Relaxed structures from a DFT study of Y on Ni's site at the 1/2⟨110⟩ edge dislocation in Ni (Fm-3m)

They can include metastable forms and reference structures, such as a clean host or a free molecule. Learned potentials proposed many of the starting structures, and made any amorphous part.

The defect in the perfect supercell (Ni287Y, net moment 181.7 μB), relaxed in RPBE with the first 48 atoms held:
288
Lattice="20.1097 0 0 10.0548 18.4719 0 0 0 8.7077" pbc="T T T"
Ni 5.027 6.157 0
Ni 7.541 6.157 0
Ni 10.055 6.157 0
Ni 12.569 6.157 0
Ni 8.798 2.052 0.726
Ni 16.339 8.21 0.726
Ni 18.853 8.21 0.726
Ni 21.367 8.21 0.726
Ni 18.853 14.367 0.726
Ni 7.541 4.105 1.451
Ni 10.055 4.105 1.451
Ni 17.596 10.262 1.451
Ni 20.11 10.262 1.451
Ni 8.798 0 2.177
Ni 6.284 6.157 2.177
Ni 8.798 6.157 2.177
Ni 11.312 6.157 2.177
Ni 18.853 12.315 2.177
Ni 15.082 8.21 2.903
Ni 17.596 8.21 2.903
Ni 20.11 8.21 2.903
Ni 22.623 8.21 2.903
Ni 8.798 4.105 3.628
Ni 18.853 10.262 3.628
Ni 5.027 6.157 4.354
Ni 7.541 6.157 4.354
Ni 10.055 6.157 4.354
Ni 12.569 6.157 4.354
Ni 8.798 2.052 5.08
Ni 16.339 8.21 5.08
Ni 18.853 8.21 5.08
Ni 21.367 8.21 5.08
Ni 18.853 14.367 5.08
Ni 7.541 4.105 5.805
Ni 10.055 4.105 5.805
Ni 17.596 10.262 5.805
Ni 20.11 10.262 5.805
Ni 8.798 0 6.531
Ni 6.284 6.157 6.531
Ni 8.798 6.157 6.531
Ni 11.312 6.157 6.531
Ni 18.853 12.315 6.531
Ni 15.082 8.21 7.257
Ni 17.596 8.21 7.257
Ni 20.11 8.21 7.257
Ni 22.623 8.21 7.257
Ni 8.798 4.105 7.982
Ni 18.853 10.262 7.982
Ni 2.546 0.016 0.003
Ni 5.045 0.006 0.005
Ni 7.547 0.003 0.002
Ni 10.049 0.003 0.002
Ni 12.551 0.007 0.005
Ni 15.049 0.016 0.004
Ni 0.07 0.114 0.029
Ni 17.526 0.114 0.029
Ni 22.627 6.164 -0.001
Ni 7.535 12.281 0.011
Ni 10.06 12.28 0.011
Ni 12.57 12.312 0.003
Ni 25.135 12.312 0.002
Ni 1.292 2.108 0.736
Ni 3.785 2.062 0.729
Ni 6.29 2.056 0.728
Ni 11.306 2.056 0.728
Ni 13.811 2.062 0.73
Ni 16.305 2.108 0.736
Ni 18.853 2.09 0.719
Ni 6.283 8.204 0.729
Ni 8.798 8.201 0.731
Ni 11.313 8.204 0.73
Ni 13.825 8.212 0.727
Ni 23.881 8.212 0.727
Ni 11.302 14.376 0.722
Ni 13.834 14.365 0.722
Ni 16.345 14.365 0.723
Ni 21.36 14.365 0.723
Ni 23.871 14.365 0.722
Ni 26.403 14.376 0.722
Ni 8.797 14.258 0.808
Ni 17.593 4.126 1.445
Ni 20.113 4.126 1.445
Ni 2.525 4.122 1.454
Ni 5.033 4.11 1.453
Ni 12.563 4.11 1.453
Ni 15.071 4.123 1.454
Ni 7.539 10.246 1.46
Ni 10.057 10.246 1.46
Ni 12.569 10.262 1.454
Ni 15.084 10.261 1.45
Ni 22.622 10.261 1.45
Ni 25.136 10.262 1.454
Ni 12.61 16.424 1.454
Ni 15.106 16.421 1.454
Ni 17.603 16.42 1.452
Ni 20.102 16.42 1.452
Ni 22.599 16.421 1.454
Ni 25.095 16.425 1.454
Ni 10.128 16.423 1.552
Ni 27.578 16.422 1.552
Ni 28.908 18.467 2.143
Ni 1.287 0.02 2.179
Ni 3.789 0.006 2.183
Ni 6.293 0.003 2.181
Ni 11.303 0.003 2.181
Ni 13.807 0.007 2.183
Ni 16.309 0.02 2.18
Ni 3.773 6.162 2.178
Ni 13.822 6.162 2.178
Ni 16.337 6.164 2.176
Ni 18.853 6.166 2.173
Ni 21.369 6.164 2.176
Ni 8.798 12.264 2.22
Ni 11.311 12.313 2.182
Ni 13.83 12.311 2.174
Ni 16.342 12.313 2.174
Ni 21.363 12.313 2.174
Ni 23.876 12.312 2.174
Ni 26.394 12.313 2.182
Ni 2.526 2.062 2.909
Ni 5.035 2.057 2.907
Ni 7.544 2.054 2.905
Ni 10.052 2.054 2.905
Ni 12.561 2.057 2.907
Ni 15.07 2.063 2.908
Ni 17.592 2.062 2.883
Ni 20.113 2.062 2.883
Ni 5.028 8.21 2.905
Ni 7.54 8.203 2.908
Ni 10.056 8.203 2.908
Ni 12.568 8.21 2.905
Ni 10.061 14.356 2.935
Ni 12.582 14.361 2.895
Ni 15.091 14.363 2.898
Ni 17.599 14.365 2.901
Ni 20.106 14.366 2.901
Ni 22.614 14.363 2.898
Ni 25.123 14.361 2.895
Ni 27.643 14.356 2.935
Ni 3.775 4.109 3.631
Ni 6.287 4.106 3.63
Ni 11.309 4.107 3.63
Ni 13.82 4.11 3.631
Ni 16.338 4.109 3.623
Ni 18.853 4.122 3.612
Ni 21.368 4.108 3.623
Ni 8.798 10.246 3.644
Ni 6.283 10.258 3.633
Ni 11.313 10.259 3.633
Ni 13.831 10.258 3.626
Ni 16.342 10.26 3.627
Ni 21.364 10.261 3.627
Ni 23.875 10.258 3.626
Ni 11.385 16.419 3.628
Ni 13.858 16.419 3.628
Ni 16.351 16.42 3.628
Ni 18.853 16.419 3.628
Ni 21.354 16.419 3.628
Ni 23.847 16.42 3.628
Ni 26.32 16.42 3.628
Ni 28.908 16.42 3.628
Ni 0.008 0.011 4.321
Ni 17.589 0.011 4.321
Ni 17.595 6.164 4.349
Ni 20.11 6.164 4.349
Ni 12.581 12.305 4.348
Ni 15.09 12.31 4.35
Ni 25.125 12.305 4.348
Ni 2.528 0.006 4.362
Ni 5.037 0.003 4.359
Ni 7.544 0.001 4.356
Ni 10.052 0.002 4.356
Ni 12.559 0.004 4.359
Ni 15.068 0.006 4.362
Ni 15.083 6.157 4.352
Ni 22.623 6.157 4.352
Ni 7.537 12.306 4.373
Ni 10.058 12.306 4.373
Ni 17.599 12.313 4.352
Ni 20.107 12.313 4.352
Ni 22.616 12.31 4.35
Ni 18.853 2.104 5.036
Ni 1.256 2.054 5.074
Ni 3.775 2.056 5.082
Ni 6.287 2.054 5.082
Ni 11.309 2.054 5.082
Ni 13.821 2.056 5.082
Ni 16.34 2.054 5.074
Ni 6.282 8.203 5.081
Ni 8.798 8.201 5.084
Ni 11.314 8.203 5.081
Ni 13.828 8.205 5.079
Ni 23.877 8.205 5.079
Ni 11.341 14.348 5.077
Ni 26.364 14.348 5.077
Ni 8.798 14.372 5.114
Ni 13.844 14.36 5.073
Ni 16.348 14.364 5.076
Ni 21.358 14.364 5.076
Ni 23.862 14.361 5.074
Ni 10.129 16.416 5.704
Ni 27.577 16.417 5.704
Ni 2.514 4.105 5.802
Ni 5.029 4.106 5.806
Ni 12.567 4.106 5.806
Ni 15.081 4.106 5.802
Ni 17.593 4.122 5.796
Ni 20.112 4.121 5.796
Ni 7.538 10.242 5.812
Ni 10.058 10.242 5.812
Ni 12.579 10.245 5.802
Ni 25.126 10.245 5.802
Ni 15.088 10.257 5.803
Ni 22.618 10.258 5.803
Ni 12.61 16.414 5.802
Ni 15.106 16.418 5.802
Ni 17.603 16.419 5.804
Ni 20.103 16.419 5.804
Ni 22.599 16.418 5.803
Ni 25.095 16.415 5.803
Ni 18.852 0.111 6.447
Ni 3.78 0.002 6.535
Ni 6.291 0.002 6.534
Ni 11.305 0.002 6.534
Ni 13.816 0.002 6.535
Ni 3.77 6.155 6.53
Ni 13.826 6.155 6.53
Ni 16.337 6.163 6.527
Ni 18.853 6.166 6.526
Ni 21.368 6.163 6.527
Ni 8.798 12.278 6.538
Ni 11.345 12.26 6.521
Ni 13.84 12.305 6.527
Ni 16.345 12.311 6.529
Ni 21.361 12.311 6.529
Ni 23.866 12.305 6.527
Ni 26.36 12.26 6.521
Ni 11.303 18.463 6.534
Ni 26.403 18.464 6.535
Ni 17.59 2.088 7.245
Ni 20.115 2.087 7.246
Ni 10.124 14.254 7.229
Ni 27.581 14.254 7.229
Ni 2.515 2.055 7.254
Ni 5.03 2.054 7.258
Ni 7.543 2.054 7.258
Ni 10.053 2.054 7.258
Ni 12.565 2.054 7.258
Ni 15.081 2.055 7.254
Ni 5.024 8.203 7.258
Ni 7.54 8.2 7.26
Ni 10.056 8.2 7.261
Ni 12.572 8.203 7.258
Ni 12.601 14.351 7.253
Ni 15.1 14.361 7.251
Ni 17.602 14.364 7.255
Ni 20.104 14.364 7.255
Ni 22.605 14.361 7.251
Ni 25.104 14.351 7.253
Ni 3.772 4.107 7.982
Ni 6.285 4.106 7.982
Ni 11.311 4.106 7.982
Ni 13.824 4.107 7.982
Ni 16.334 4.123 7.976
Ni 18.853 4.126 7.974
Ni 21.372 4.123 7.976
Ni 6.279 10.245 7.988
Ni 8.798 10.242 7.99
Ni 11.317 10.245 7.988
Ni 13.827 10.26 7.983
Ni 16.34 10.261 7.982
Ni 21.366 10.261 7.982
Ni 23.878 10.26 7.983
Ni 11.449 16.419 7.982
Ni 13.894 16.419 7.982
Ni 16.361 16.419 7.982
Ni 18.853 16.419 7.982
Ni 21.345 16.42 7.982
Ni 23.811 16.42 7.982
Ni 26.255 16.42 7.982
Y 28.907 16.421 7.981
Ni 15.079 6.165 8.707
Ni 17.595 6.167 8.704
Ni 20.111 6.167 8.704
Ni 15.085 12.313 8.706
Ni 17.598 12.313 8.707
Ni 20.108 12.313 8.707
Ni 22.62 12.313 8.706
